Relaxed surfaces of In2ZnGeN4 (Pmn21)

Miller indices refer to the conventional cell with roughly a = 6.7 Å, b = 5.8 Å, c = 5.5 Å. A slab's termination, or an adsorbate's site, needn't be the most stable one. Unless it was free, the lattice is the bulk crystal's, which may come from another functional.

A (120) slab (8 Ge, 16 In, 32 N and 8 Zn atoms), relaxed in r2SCAN+rVV10:
64
Lattice="5.4442 0 0 0 14.642 0 0 0 25.7756" pbc="T T F"
N 3.306 0.66 7.21
In 5.331 0.997 7.338
N 0.758 2.867 7.486
Zn 2.611 2.428 7.617
N 3.267 12.414 8.512
Ge 2.762 14.183 8.576
In 5.307 12.483 8.711
N 0.895 14.286 8.652
Ge 0.061 3.52 9.045
N 3.622 3.512 9.008
N 0.606 5.249 9.355
In 2.672 5.335 9.396
N 3.252 9.176 9.867
Zn 2.733 11.143 9.962
In 5.294 9.351 10.067
N 3.433 0.297 10.218
N 0.718 11.261 10.219
Zn 0.03 0.394 10.416
N 0.574 2.373 10.518
In 2.747 2.269 10.597
In 0.019 6.173 11.163
N 3.314 6.325 11.151
Ge 2.739 8.123 11.284
N 0.882 8.101 11.385
N 3.609 11.908 11.758
Ge 0.013 11.955 11.84
In 2.761 13.843 11.913
N 0.593 13.731 11.961
N 3.312 3.028 12.547
In 0.038 3.113 12.47
Zn 2.737 5.037 12.682
N 0.711 5.103 12.871
N 3.433 8.748 12.904
Zn 0.015 8.814 13.093
N 0.59 10.823 13.229
In 2.76 10.738 13.306
N 3.315 0.12 13.814
In 0.039 0.008 13.862
Ge 2.735 1.896 13.935
N 0.887 1.943 14.017
N 3.604 5.75 14.391
Ge 0.017 5.728 14.492
N 0.592 7.526 14.625
In 2.741 7.678 14.613
In 0.025 11.582 15.178
N 3.296 11.478 15.258
Zn 2.752 13.457 15.36
N 3.44 2.59 15.556
N 0.71 13.554 15.558
In 2.571 4.5 15.709
Zn 0.011 2.708 15.813
N 0.529 4.675 15.909
In 5.394 8.516 16.379
N 3.328 8.602 16.42
Ge 2.784 10.331 16.73
N 0.899 10.339 16.767
In 2.585 1.368 17.064
N 3.617 14.207 17.124
Ge 0.04 14.31 17.199
N 0.545 1.437 17.264
Zn 5.333 11.423 18.159
N 3.48 10.984 18.29
In 2.609 12.854 18.437
N 0.584 13.191 18.566

A (110) slab (10 Ge, 20 In, 40 N and 10 Zn atoms), relaxed in r2SCAN+rVV10 with the first 32 atoms held:
80
Lattice="5.4442 0 0 0 8.8773 0 0 0 35.4822" pbc="T T F"
Ge 2.721 3.147 13.707
N 0.865 3.18 13.745
In 0.003 1.281 14.135
N 3.287 1.393 14.078
N 0.565 6.346 14.675
In 2.725 6.274 14.777
N 3.42 4.27 15.01
Zn 0.008 4.384 15.141
Zn 2.73 0.643 15.951
N 0.698 0.757 16.082
In 0.003 7.631 16.315
N 3.287 7.558 16.417
N 0.565 3.634 17.014
In 2.725 3.746 16.957
N 3.587 1.847 17.347
Ge 5.443 1.88 17.384
Ge 2.721 6.934 18.098
N 0.865 6.966 18.135
In 0.003 5.067 18.525
N 3.287 5.179 18.469
N 0.565 1.255 19.065
In 2.725 1.183 19.168
N 3.42 8.057 19.4
Zn 0.008 8.17 19.531
Zn 2.73 4.43 20.341
N 0.698 4.543 20.473
In 0.003 2.54 20.705
N 3.287 2.467 20.808
In 2.725 7.532 21.347
N 0.565 7.42 21.404
N 3.587 5.634 21.737
Ge 5.443 5.666 21.775
N 0.74 2.089 7.234
Zn 2.6 1.727 7.472
N 3.288 8.775 7.618
In 5.324 0.259 7.666
N 0.597 4.919 8.308
In 2.662 5.021 8.328
Ge 0.05 3.181 8.532
N 3.608 3.157 8.494
Ge 2.732 8.22 9.284
N 0.873 8.259 9.333
In 0.012 6.372 9.73
N 3.306 6.478 9.712
N 0.556 2.531 10.281
In 2.727 2.478 10.39
N 3.421 0.474 10.617
Zn 0.018 0.588 10.769
Zn 2.725 5.729 11.589
N 0.698 5.847 11.695
In 0.015 3.835 11.905
N 3.292 3.768 12.021
N 0.567 8.72 12.627
In 2.726 8.838 12.564
N 3.588 6.94 12.958
Ge 0.001 6.965 12.993
Ge 2.723 1.848 22.489
N 0.866 1.874 22.524
N 3.289 0.094 22.855
In 0.004 8.852 22.918
N 0.57 5.046 23.461
In 2.738 4.979 23.577
N 3.42 2.966 23.788
Zn 0.003 3.084 23.894
Zn 2.74 8.225 24.713
N 0.699 8.339 24.865
In 0.005 6.335 25.092
N 3.278 6.283 25.201
N 0.584 2.335 25.77
In 2.735 2.442 25.752
N 3.595 0.554 26.149
Ge 0.01 0.594 26.199
Ge 2.772 5.632 26.95
N 0.886 5.656 26.989
In 5.384 3.792 27.154
N 3.32 3.894 27.174
In 2.602 8.554 27.816
N 0.566 0.039 27.865
Zn 5.322 7.086 28.01
N 3.462 6.724 28.248
